Monoclinic Ba4CuAuO4Cl2 from first principles

This crystal was built from Ba2AuO2Cl (R-3m; itself a constructed crystal) by replacing 50% of the Au by Cu in an ordered pattern.

We optimised the atoms and lattice with plane-wave HSE06 in our DFT code, keeping the symmetry. For comparison we relaxed it with r2SCAN (our DFT code), local-orbital LDA+U (SIESTA; U = 5 eV on Cu 3d) and the machine-learned potential SevenNet-0.

Computing times, on virtual CPUs of a shared AMD EPYC server
Method | k-points | One run
HSE06 (our DFT code) | 5×3×5 | 65 s on 4 CPUs
r2SCAN (our DFT code) | 5×3×5 | 80 s on 1 CPU
LDA+U (SIESTA) | 5×3×5 | not given
revTPSS (VASP) | 5×3×5 | not given
MN15-L (VASP) | 5×3×5 | not given
HISS (our DFT code) | 4×2×4 | 70 s on 2 CPUs
SevenNet-0 | n/a | under 1 s on 1 CPU
One run is the wall time to compute the 12-atom cell from scratch, at fixed geometry with those k-points, plus any analysis of its bands, orbitals and charges, which differs between methods. Semilocal runs correct the energies, forces and stresses of HISS (our DFT code) for a coarse k-mesh, and a single run's time leaves them out.

The crystal is monoclinic, C2/m (No. 12), with a = 19.511 Å, b = 4.279 Å, c = 7.410 Å, β = 97.2°. Its sites are O 4i (0.0933, 0, 0.032), 4i (0.3969, 0, 0.466); Cl 4i (0.7500, 0, 0.245); Ba 4i (0.3682, 0, 0.119), 4i (0.1349, 0, 0.375); Cu 2a (0, 0, 0); Au 2d (0, 1/2, 1/2). Ba has 3 Cl at 3.32 to 3.38 and 3 O at 2.56 to 2.57 Å.

Property | Method and value
Band gap (eV) | HSE06 gives 3.54, r2SCAN gives 2.23, LDA+U gives 2.53
Formation energy (eV/atom) | HSE06 gives −2.201, r2SCAN gives −2.328, SevenNet-0 gives −2.162
Volume per atom (Å³) | HSE06 gives 25.57, r2SCAN gives 25.50, LDA+U gives 23.70, SevenNet-0 gives 26.20
Bulk modulus (GPa) | SevenNet-0 gives 47
Harmonic-mean electron mass (m_e) | r2SCAN gives 0.868
Shear modulus (GPa) | SevenNet-0 gives 15
Debye temperature from elasticity (K) | SevenNet-0 gives 194

In HSE06 the gap is direct in this ordered cell.

At 0 K, HSE06 finds no imaginary vibration at the zone centre.